Relaxed structures from a DFT study of a regular Al-O bond near the interface of amorphous HfO2 on amorphous Al2O3

They can include metastable forms and reference structures, such as a clean host or a free molecule. Learned potentials proposed many of the starting structures, and made any amorphous part.

A reaction's end (Al52H2Hf40O158), relaxed in r2SCAN:
252
Lattice="11 0 0 0 11 0 0 0 23.3476" pbc="T T T"
Al 3.319 7.164 0.025
O 0.764 4.518 0.153
Hf 0.057 6.555 0.256
Hf 1.202 9.507 0.341
Hf 4.703 2.296 0.444
O 2.427 0.174 0.531
O 9.68 3.081 0.511
O 3.763 5.455 0.536
O 7.13 7.263 0.623
Hf 8.177 1.847 0.812
Hf 4.524 9.994 0.978
Hf 8.075 8.947 1.094
O 1.752 7.613 1.172
O 10.057 8.229 1.158
O 4.434 7.828 1.333
O 8.604 10.985 1.471
O 7.485 4.976 1.592
O 0.998 1.943 1.68
O 6.322 9.828 1.806
Hf 5.367 5.819 1.851
O 4.413 1.146 2.01
O 5.069 3.756 1.958
O 10.193 5.64 2.018
Hf 0.079 3.772 2.155
O 0.879 9.875 2.348
O 7.065 1.766 2.616
O 3.435 9.933 2.652
Hf 2.351 0.725 2.756
O 1.65 4.415 3.048
Hf 2.903 7.993 3.072
Hf 10.668 8.348 3.151
O 8.45 9.039 3.173
Hf 8.439 5.264 3.339
O 3.913 6.276 3.325
Hf 7.386 10.896 3.376
O 9.547 3.477 3.532
O 6.6 6.463 3.49
Hf 5.291 2.628 3.662
O 1.18 7.189 3.703
O 3.482 1.826 4.136
O 9.427 6.965 4.179
O 7.087 3.964 4.339
O 1.26 0.859 4.441
O 8.97 0.557 4.484
O 4.51 4.223 4.608
Hf 2.609 5.155 4.608
Hf 7.465 7.932 4.733
O 6.354 9.746 4.723
Hf 8.391 2.506 5.05
O 3.215 8.519 4.959
O 10.774 9.159 4.982
O 6.454 1.547 5.142
Hf 10.769 0.109 5.484
O 1.904 3.51 5.567
Hf 5.719 5.55 5.629
O 7.753 6.04 5.736
O 5.762 7.579 5.867
O 1.331 6.051 6.044
Hf 4.641 9.275 6.021
O 4.175 0.255 6.075
Hf 2.631 1.626 6.1
O 10.058 5.082 6.116
Hf 10.537 7.179 6.08
O 10.287 2.085 6.178
O 8.578 8.606 6.222
O 3.816 5.856 6.465
O 1.418 0.018 6.827
O 8.099 3.173 6.904
O 4.34 2.81 6.984
Hf 0.636 4.127 7.01
Hf 5.651 1.235 7.177
O 0.922 8.205 7.315
O 9.903 10.622 7.409
O 7.73 0.819 7.488
O 6.28 5.009 7.508
Hf 8.424 5.109 7.476
Hf 7.923 9.831 7.583
Hf 2.561 6.949 7.657
O 5.881 10.115 7.682
O 1.598 2.427 7.831
O 9.596 6.923 7.849
O 3.701 8.693 7.838
Hf 9.424 1.793 8.078
O 10.066 3.805 8.412
O 1.496 5.334 8.4
Hf 0.647 9.934 8.358
Hf 4.878 4.035 8.602
O 3.864 0.793 8.656
O 6.001 2.358 8.908
O 4.119 5.904 9.279
O 10.991 0.819 9.368
O 8.397 9.243 9.372
Hf 4.283 9.934 9.411
O 8.368 5.482 9.526
Hf 2.203 1.66 9.611
O 3.191 3.51 9.672
O 2.12 10.345 9.738
O 2.236 7.306 9.933
Hf 9.43 7.324 9.857
O 10.993 8.677 9.914
O 8.844 2.175 9.98
O 5.798 8.453 10.007
Hf 2.187 5.223 10.286
O 5.858 10.947 10.413
O 0.796 3.767 10.543
Hf 9.575 4.046 10.505
O 5.617 3.991 10.768
Hf 5.592 1.899 10.859
Hf 4.535 7.14 10.852
O 10.532 6.026 10.983
Hf 7.247 9.601 11.065
O 3.711 1.492 11.242
O 3.639 8.965 11.215
Hf 10.183 0.839 11.289
Hf 1.523 8.889 11.341
O 8.379 7.861 11.488
O 1.276 1.432 11.592
O 8.239 0.273 11.762
O 8.241 4.431 12.028
Al 6.51 4.751 12.041
O 3.235 5.91 11.993
O 6.139 6.496 12.017
O 10.158 2.704 12.091
O 10.968 10.105 12.109
Al 0.87 3.164 12.218
Al 2.737 1.198 12.725
O 6.46 2.081 12.684
Al 10.751 6.246 12.741
O 1.128 7.416 12.778
Al 7.49 7.319 12.968
O 6.847 9.088 13.003
O 0.646 4.757 13.093
O 2.12 10.436 13.216
Al 8.116 1.343 13.313
O 2.244 2.897 13.354
O 9.083 6.317 13.542
O 4.245 0.637 13.648
Al 2.808 6.558 13.615
O 9.822 0.758 13.656
O 6.581 4.585 13.838
O 3.62 8.172 13.913
Al 0.309 10.685 13.871
Al 8.37 4.545 13.958
Al 5.623 1.548 14.184
Al 3.594 10.002 14.238
O 8.626 2.815 14.287
O 7.022 0.482 14.518
O 4.388 5.852 14.476
H 1.206 8.176 14.643
Al 1.527 4.07 14.673
O 6.765 7.275 14.731
Al 6.832 9.722 14.665
O 0.861 1.198 14.883
Al 10.212 2.118 14.913
Al 4.924 7.523 15
Al 5.4 4.601 15.125
O 1.974 5.814 15.066
H 1.707 8.355 15.163
O 10.711 9.713 15.238
O 10.834 3.804 15.339
O 5.178 9.496 15.288
O 5.227 2.8 15.386
O 8.186 9.173 15.651
O 8.422 5.2 15.79
O 3.047 10.765 15.768
Al 8.205 7.303 15.893
Al 2.19 1.321 16.035
O 2.406 3.177 15.983
O 9.987 7.085 16.189
O 9.634 1.22 16.322
Al 10.239 5.178 16.424
Al 9.308 10.415 16.363
Al 0.06 8.471 16.49
O 4.305 7.356 16.66
Al 2.264 6.245 16.818
O 5.85 4.895 16.875
Al 4.335 10.287 16.995
Al 5.505 2.39 17.157
O 1.594 7.891 17.229
O 5.285 0.718 17.308
Al 7.636 4.664 17.331
O 0.721 5.481 17.342
O 7.242 2.851 17.368
O 7.356 7.162 17.487
Al 8.514 1.662 17.571
O 10.343 9.69 17.649
O 8.009 10.986 17.619
O 2.488 1.535 17.744
Al 2.538 3.377 17.775
Al 5.608 7.62 17.805
O 9.579 4.379 17.932
O 3.193 5.168 17.896
O 5.524 9.336 18.03
O 2.956 10.061 18.208
O 4.412 3.16 18.411
Al 4.905 4.978 18.451
Al 2.108 8.659 18.723
Al 6.87 10.253 18.701
O 1.17 3.538 18.947
Al 0.161 5.044 19.026
O 9.139 2.059 19.14
O 7.615 5.13 19.073
O 5.313 6.585 19.171
Al 10.691 10.377 19.246
Al 2.691 0.505 19.252
Al 8.011 6.978 19.27
O 9.732 6.88 19.507
O 7.659 8.868 19.509
O 0.859 0.633 19.557
Al 8.82 3.847 19.589
O 0.678 8.999 19.714
O 1.123 6.255 19.962
O 3.066 7.923 19.966
O 6.706 0.439 20.091
Al 1.004 2.305 20.201
O 2.758 1.994 20.286
O 5.359 4.442 20.271
Al 3.983 3.215 20.39
O 9.45 10.79 20.401
Al 8.269 1.287 20.536
O 10.271 4.236 20.545
Al 0.004 7.553 20.468
O 3.79 10.649 20.542
Al 2.695 6.313 20.786
O 7.843 3.051 20.867
Al 5.73 6.098 20.983
O 7.271 6.988 21
O 2.989 4.536 21.126
Al 7.26 8.726 21.219
Al 3.994 8.896 21.153
Al 5.292 0.32 21.26
O 5.076 2.251 21.423
O 5.676 9.385 21.549
Al 6.39 3.5 21.65
O 4.338 6.973 21.728
O 0.489 2.422 21.912
Al 9.545 10.64 22.148
O 0.07 8.086 22.179
O 8.476 1.022 22.315
Al 10.384 3.88 22.353
O 6.399 5.109 22.416
O 1.949 6.357 22.432
O 8.399 9.314 22.444
O 9.451 5.547 22.725
O 3.129 8.975 22.787
Al 2.516 4.572 22.904
O 0.085 10.963 22.893
O 5.182 0.403 23.04
O 2.836 2.809 23.235
Al 1.357 1.563 23.286
O 6.63 2.738 23.305
Al 7.786 5.735 23.336

A reaction's end (Al52H2Hf40O158), relaxed in r2SCAN:
252
Lattice="11 0 0 0 11 0 0 0 23.3476" pbc="T T T"
Al 3.32 7.165 0.025
O 0.765 4.519 0.153
Hf 0.058 6.557 0.255
Hf 1.204 9.509 0.34
Hf 4.704 2.297 0.443
O 2.428 0.175 0.53
O 9.681 3.082 0.511
O 3.764 5.456 0.536
O 7.129 7.263 0.623
Hf 8.178 1.848 0.811
Hf 4.525 9.996 0.977
Hf 8.075 8.947 1.094
O 1.753 7.615 1.172
O 10.057 8.229 1.158
O 4.434 7.829 1.333
O 8.604 10.986 1.47
O 7.486 4.977 1.591
O 0.999 1.944 1.679
Hf 5.369 5.82 1.85
O 6.323 9.829 1.806
O 4.415 1.147 2.01
O 5.071 3.757 1.957
O 10.194 5.641 2.018
Hf 0.08 3.773 2.154
O 0.879 9.877 2.346
O 7.066 1.767 2.615
O 3.435 9.934 2.651
Hf 2.352 0.726 2.755
O 1.651 4.416 3.047
Hf 2.904 7.994 3.071
Hf 10.669 8.349 3.149
O 8.451 9.04 3.172
Hf 8.441 5.265 3.338
O 3.914 6.277 3.325
Hf 7.387 10.897 3.375
O 9.548 3.478 3.531
O 6.602 6.464 3.49
Hf 5.293 2.629 3.662
O 1.181 7.19 3.702
O 3.483 1.827 4.135
O 9.428 6.966 4.178
O 7.088 3.965 4.339
O 1.261 0.86 4.441
O 8.971 0.558 4.484
O 4.511 4.223 4.608
Hf 2.611 5.156 4.607
Hf 7.467 7.933 4.732
O 6.356 9.748 4.723
Hf 8.392 2.508 5.049
O 3.217 8.52 4.958
O 10.775 9.16 4.982
O 6.455 1.548 5.141
Hf 10.77 0.11 5.483
O 1.905 3.511 5.566
Hf 5.72 5.551 5.628
O 7.755 6.042 5.735
O 5.764 7.58 5.866
O 1.333 6.052 6.044
Hf 4.642 9.277 6.02
O 4.177 0.256 6.074
Hf 2.632 1.627 6.099
O 10.059 5.083 6.115
Hf 10.538 7.18 6.079
O 10.289 2.086 6.178
O 8.58 8.606 6.222
O 3.818 5.857 6.464
O 1.419 0.019 6.826
O 8.101 3.174 6.904
O 4.342 2.811 6.983
Hf 0.637 4.128 7.01
Hf 5.653 1.236 7.176
O 0.924 8.206 7.314
O 9.905 10.623 7.408
O 7.732 0.82 7.487
O 6.282 5.01 7.507
Hf 8.426 5.11 7.475
Hf 7.925 9.832 7.582
Hf 2.563 6.949 7.656
O 5.883 10.116 7.682
O 1.599 2.428 7.83
O 9.598 6.924 7.848
O 3.703 8.694 7.837
Hf 9.426 1.794 8.078
O 10.068 3.806 8.411
O 1.498 5.335 8.399
Hf 0.649 9.935 8.358
Hf 4.88 4.036 8.601
O 3.865 0.794 8.656
O 6.002 2.359 8.907
O 4.12 5.905 9.278
O 10.993 0.82 9.367
O 8.398 9.243 9.371
Hf 4.284 9.935 9.41
O 8.37 5.483 9.525
Hf 2.204 1.661 9.611
O 3.192 3.512 9.671
O 2.122 10.346 9.737
O 2.239 7.307 9.933
Hf 9.431 7.325 9.856
O 10.995 8.678 9.913
O 8.846 2.176 9.98
O 5.8 8.454 10.006
Hf 2.188 5.224 10.286
O 5.859 10.948 10.413
O 0.798 3.767 10.542
Hf 9.577 4.047 10.504
O 5.619 3.992 10.767
Hf 5.593 1.901 10.858
Hf 4.536 7.141 10.851
O 10.533 6.027 10.982
Hf 7.249 9.602 11.064
O 3.712 1.493 11.241
O 3.641 8.966 11.214
Hf 10.184 0.84 11.288
Hf 1.525 8.89 11.341
O 8.381 7.862 11.488
O 1.278 1.433 11.591
O 8.24 0.274 11.761
O 8.243 4.431 12.027
Al 6.511 4.752 12.041
O 3.237 5.911 11.992
O 6.141 6.497 12.015
O 10.159 2.705 12.09
O 10.97 10.106 12.109
Al 0.872 3.165 12.217
Al 2.739 1.199 12.724
O 6.461 2.082 12.683
Al 10.753 6.247 12.74
O 1.13 7.417 12.777
Al 7.491 7.32 12.967
O 6.848 9.089 13.002
O 0.648 4.758 13.092
O 2.122 10.436 13.215
Al 8.117 1.344 13.312
O 2.246 2.898 13.354
O 9.085 6.318 13.541
O 4.247 0.638 13.647
Al 2.809 6.558 13.614
O 9.823 0.759 13.656
O 6.583 4.586 13.837
O 3.621 8.173 13.913
Al 0.311 10.686 13.871
Al 8.371 4.545 13.957
Al 5.624 1.549 14.184
Al 3.596 10.003 14.238
O 8.627 2.816 14.287
O 7.023 0.483 14.517
O 4.389 5.854 14.475
H 1.207 8.177 14.642
Al 1.528 4.071 14.672
O 6.767 7.276 14.73
Al 6.833 9.723 14.664
O 0.862 1.198 14.882
Al 10.213 2.119 14.912
Al 4.925 7.524 14.999
Al 5.401 4.602 15.124
O 1.976 5.815 15.065
H 1.708 8.357 15.161
O 10.713 9.714 15.238
O 10.835 3.805 15.338
O 5.179 9.497 15.287
O 5.229 2.801 15.385
O 8.187 9.174 15.65
O 8.423 5.201 15.79
O 3.048 10.766 15.767
Al 8.206 7.304 15.893
Al 2.191 1.322 16.035
O 2.407 3.177 15.982
O 9.987 7.086 16.188
O 9.636 1.222 16.322
Al 10.24 5.179 16.423
Al 9.309 10.416 16.362
Al 0.061 8.472 16.49
O 4.306 7.357 16.66
Al 2.265 6.246 16.817
O 5.851 4.896 16.874
Al 4.336 10.288 16.995
Al 5.506 2.391 17.155
O 1.595 7.892 17.228
O 5.285 0.72 17.306
Al 7.636 4.665 17.33
O 0.722 5.482 17.341
O 7.243 2.852 17.367
O 7.357 7.163 17.486
Al 8.514 1.663 17.57
O 10.344 9.691 17.649
O 8.01 10.987 17.618
O 2.488 1.536 17.743
Al 2.539 3.377 17.774
Al 5.609 7.621 17.805
O 9.58 4.38 17.931
O 3.194 5.169 17.895
O 5.525 9.338 18.029
O 2.956 10.062 18.207
O 4.413 3.161 18.411
Al 4.906 4.979 18.45
Al 2.109 8.66 18.722
Al 6.871 10.254 18.701
O 1.171 3.539 18.946
Al 0.161 5.045 19.025
O 9.14 2.06 19.14
O 7.616 5.131 19.073
O 5.314 6.586 19.171
Al 10.692 10.378 19.246
Al 2.692 0.506 19.251
Al 8.012 6.978 19.269
O 9.733 6.881 19.506
O 7.66 8.869 19.508
O 0.86 0.634 19.556
Al 8.821 3.848 19.589
O 0.679 9 19.713
O 1.124 6.256 19.962
O 3.067 7.925 19.965
O 6.707 0.44 20.09
Al 1.004 2.306 20.2
O 2.759 1.995 20.285
O 5.36 4.442 20.27
Al 3.983 3.216 20.389
O 9.45 10.791 20.401
Al 8.27 1.288 20.535
O 10.272 4.237 20.544
Al 0.005 7.554 20.467
O 3.791 10.65 20.541
Al 2.696 6.314 20.785
O 7.843 3.052 20.867
Al 5.731 6.099 20.983
O 7.272 6.989 21
O 2.99 4.538 21.125
Al 7.261 8.727 21.219
Al 3.994 8.897 21.152
Al 5.293 0.321 21.259
O 5.077 2.252 21.422
O 5.677 9.386 21.548
Al 6.391 3.501 21.649
O 4.339 6.974 21.727
O 0.49 2.424 21.912
Al 9.546 10.64 22.148
O 0.071 8.087 22.178
O 8.477 1.022 22.314
Al 10.385 3.881 22.353
O 6.4 5.11 22.415
O 1.95 6.358 22.432
O 8.4 9.315 22.444
O 9.452 5.548 22.724
O 3.13 8.976 22.786
Al 2.517 4.574 22.904
O 0.086 10.964 22.892
O 5.184 0.404 23.039
O 2.838 2.81 23.234
Al 1.359 1.564 23.285
O 6.631 2.739 23.304
Al 7.786 5.736 23.335

A reaction's end (Al52H2Hf40O158), relaxed in r2SCAN:
252
Lattice="11 0 0 0 11 0 0 0 23.3476" pbc="T T T"
Al 7.773 5.755 0.002
Al 3.286 7.187 0.026
O 0.748 4.545 0.156
Hf 0.035 6.583 0.259
Hf 1.185 9.528 0.335
Hf 4.69 2.331 0.446
O 2.421 0.192 0.531
O 9.661 3.113 0.526
O 3.748 5.478 0.516
O 7.085 7.265 0.656
Hf 8.175 1.851 0.795
Hf 4.497 10.01 0.985
O 10.019 8.243 1.141
Hf 8.039 8.967 1.072
O 1.728 7.63 1.178
O 4.408 7.855 1.323
O 8.59 10.989 1.46
O 7.484 4.982 1.595
O 0.978 1.953 1.669
Hf 5.37 5.846 1.828
O 6.298 9.851 1.8
O 5.071 3.774 1.939
O 4.402 1.166 2.01
O 10.184 5.645 2.011
Hf 0.063 3.779 2.147
O 0.844 9.92 2.328
O 7.058 1.771 2.58
Hf 2.347 0.749 2.748
O 3.413 9.94 2.679
O 1.661 4.411 3.01
Hf 2.881 7.996 3.099
Hf 10.629 8.41 3.131
O 8.428 9.049 3.155
Hf 8.444 5.271 3.344
O 3.892 6.277 3.285
Hf 7.373 10.91 3.374
O 9.547 3.485 3.534
O 6.584 6.449 3.49
Hf 5.31 2.614 3.635
O 1.131 7.249 3.702
O 3.491 1.841 4.131
O 9.432 6.986 4.15
O 7.083 3.948 4.332
O 8.985 0.551 4.442
O 1.272 0.879 4.427
O 4.542 4.215 4.565
Hf 2.656 5.087 4.558
Hf 7.476 7.925 4.717
O 6.339 9.722 4.694
Hf 8.403 2.493 5.036
O 3.235 8.427 5.014
O 10.766 9.178 4.98
O 6.48 1.507 5.09
Hf 10.782 0.13 5.463
O 1.906 3.498 5.558
Hf 5.79 5.505 5.596
O 7.814 6.001 5.672
O 5.789 7.54 5.864
O 1.423 6.044 5.983
Hf 10.621 7.185 6.03
Hf 4.685 9.269 6.008
O 4.199 0.239 6.051
Hf 2.664 1.631 6.093
O 10.278 2.065 6.145
O 10.143 5.092 6.099
O 8.574 8.605 6.199
O 3.885 5.757 6.442
O 1.446 0.028 6.796
O 8.128 3.188 6.879
O 4.393 2.823 6.961
Hf 0.707 4.178 7.042
Hf 5.66 1.244 7.18
O 1.002 8.192 7.268
Hf 8.49 5.117 7.449
O 9.929 10.613 7.381
O 7.75 0.822 7.46
O 6.343 5.042 7.503
Hf 2.691 6.908 7.513
Hf 7.958 9.831 7.563
O 5.916 10.071 7.654
O 1.611 2.438 7.808
O 9.654 6.936 7.796
O 3.73 8.663 7.848
Hf 9.452 1.791 8.051
Hf 0.684 9.916 8.307
O 10.118 3.797 8.38
O 1.481 5.505 8.412
O 3.911 0.777 8.611
Hf 4.939 4.104 8.642
O 6.029 2.373 8.879
O 10.997 0.81 9.325
O 4.031 5.995 9.314
O 8.443 9.189 9.335
Hf 4.348 9.921 9.393
O 8.45 5.471 9.494
Hf 2.262 1.666 9.573
O 3.223 3.509 9.561
O 2.139 10.356 9.681
Hf 9.533 7.307 9.82
O 0.105 8.65 9.877
O 8.857 2.184 9.951
O 5.759 8.407 10.15
Hf 2.249 5.198 10.291
O 5.977 10.941 10.303
O 0.831 3.747 10.522
Hf 9.611 4.033 10.487
O 2.28 7.256 10.629
O 5.689 3.956 10.728
Hf 5.696 1.866 10.833
O 10.577 5.988 10.979
Hf 7.3 9.541 11.017
Hf 10.218 0.836 11.234
O 3.792 1.543 11.189
Hf 4.424 7.262 11.199
O 3.682 9.22 11.222
O 8.461 7.794 11.437
Hf 1.589 9.033 11.359
O 1.354 1.445 11.517
O 8.297 0.242 11.75
O 8.281 4.374 12.02
Al 6.541 4.695 12.044
O 3.324 5.344 12.021
O 6.206 6.417 12.033
O 10.198 2.652 12.095
O 10.993 10.172 12.076
Al 0.897 3.15 12.201
Al 2.811 1.205 12.667
O 6.514 2.012 12.695
Al 10.686 6.202 12.734
Al 7.554 7.249 12.913
O 0.727 7.645 12.921
O 6.991 9.022 12.938
O 0.619 4.74 13.106
O 2.143 10.525 13.205
Al 8.158 1.252 13.324
O 3.986 7.562 13.261
O 2.178 2.82 13.421
O 4.284 0.629 13.576
Al 3.167 6.017 13.616
O 9.061 6.239 13.558
H 0.487 8.195 13.727
O 9.84 0.666 13.759
O 6.624 4.446 13.848
Al 0.37 10.66 13.879
Al 8.402 4.458 13.953
Al 5.661 1.464 14.185
O 8.654 2.736 14.298
Al 3.532 10.07 14.381
O 7.042 0.381 14.533
O 4.511 5.598 14.649
Al 6.846 9.604 14.581
Al 1.471 4.035 14.696
O 6.809 7.249 14.693
Al 4.935 7.458 14.849
O 0.062 9.288 14.916
Al 10.212 2.036 14.966
O 2.042 5.758 14.995
H 2.736 8.791 14.967
O 5.154 9.328 14.987
O 0.841 1.097 15.056
Al 5.563 4.407 15.231
O 10.811 3.748 15.375
O 5.336 2.624 15.524
O 8.217 9.156 15.646
O 3.379 0.134 15.835
O 8.419 5.137 15.817
Al 8.21 7.244 15.873
O 2.406 3.221 16.019
Al 2.211 1.419 16.097
O 9.975 7.037 16.208
O 9.574 1.182 16.378
Al 10.255 5.165 16.433
Al 0.087 8.423 16.413
O 4.268 7.248 16.54
Al 9.089 10.435 16.499
Al 2.387 6.28 16.739
O 5.885 4.822 16.959
O 1.599 7.87 17.183
Al 4.228 10.433 17.202
Al 5.55 2.349 17.328
O 0.789 5.457 17.283
Al 7.66 4.7 17.403
O 7.322 7.131 17.444
O 7.274 2.862 17.511
O 10.376 9.739 17.498
O 7.954 0.036 17.735
Al 8.552 1.699 17.669
Al 5.553 7.58 17.7
O 5.37 0.681 17.766
O 2.507 1.593 17.815
Al 2.54 3.441 17.804
O 3.208 5.196 17.932
O 5.424 9.299 17.873
O 9.612 4.431 17.985
O 2.809 10.111 18.222
O 4.395 3.169 18.48
Al 4.908 4.982 18.5
Al 2.043 8.637 18.693
Al 6.627 10.384 18.675
O 1.176 3.556 18.968
Al 0.2 5.049 18.985
O 7.628 5.174 19.132
O 5.319 6.618 19.14
O 9.216 2.089 19.216
Al 10.654 10.393 19.177
Al 2.61 0.545 19.318
Al 7.907 7.057 19.268
O 7.431 8.934 19.446
O 9.617 7.06 19.526
O 0.788 0.672 19.551
Al 8.829 3.897 19.648
O 0.622 9.021 19.66
O 1.058 6.313 19.935
O 3.029 7.951 19.945
O 6.682 0.462 20.181
Al 0.931 2.339 20.224
O 5.321 4.484 20.301
O 2.685 2.005 20.376
Al 3.924 3.234 20.422
O 9.41 10.746 20.357
Al 10.934 7.607 20.466
O 3.775 10.667 20.516
Al 8.262 1.292 20.556
O 10.293 4.28 20.568
Al 2.639 6.345 20.773
O 7.813 3.064 20.861
Al 5.705 6.142 20.999
O 7.217 7.063 21.015
O 2.932 4.571 21.115
Al 7.192 8.808 21.183
Al 3.953 8.909 21.155
Al 5.25 0.353 21.295
O 5.034 2.289 21.443
O 5.611 9.419 21.605
Al 6.367 3.529 21.651
O 4.293 7.002 21.711
O 0.446 2.444 21.937
Al 9.555 10.617 22.108
O 0.052 8.134 22.175
O 8.534 1.036 22.306
Al 10.373 3.911 22.375
O 6.389 5.139 22.421
O 1.912 6.388 22.424
O 8.354 9.339 22.422
O 9.431 5.577 22.725
O 3.087 8.995 22.779
Al 2.491 4.599 22.904
O 0.091 10.973 22.851
O 5.152 0.435 23.06
O 2.818 2.837 23.236
Al 1.349 1.58 23.279
O 6.628 2.742 23.286
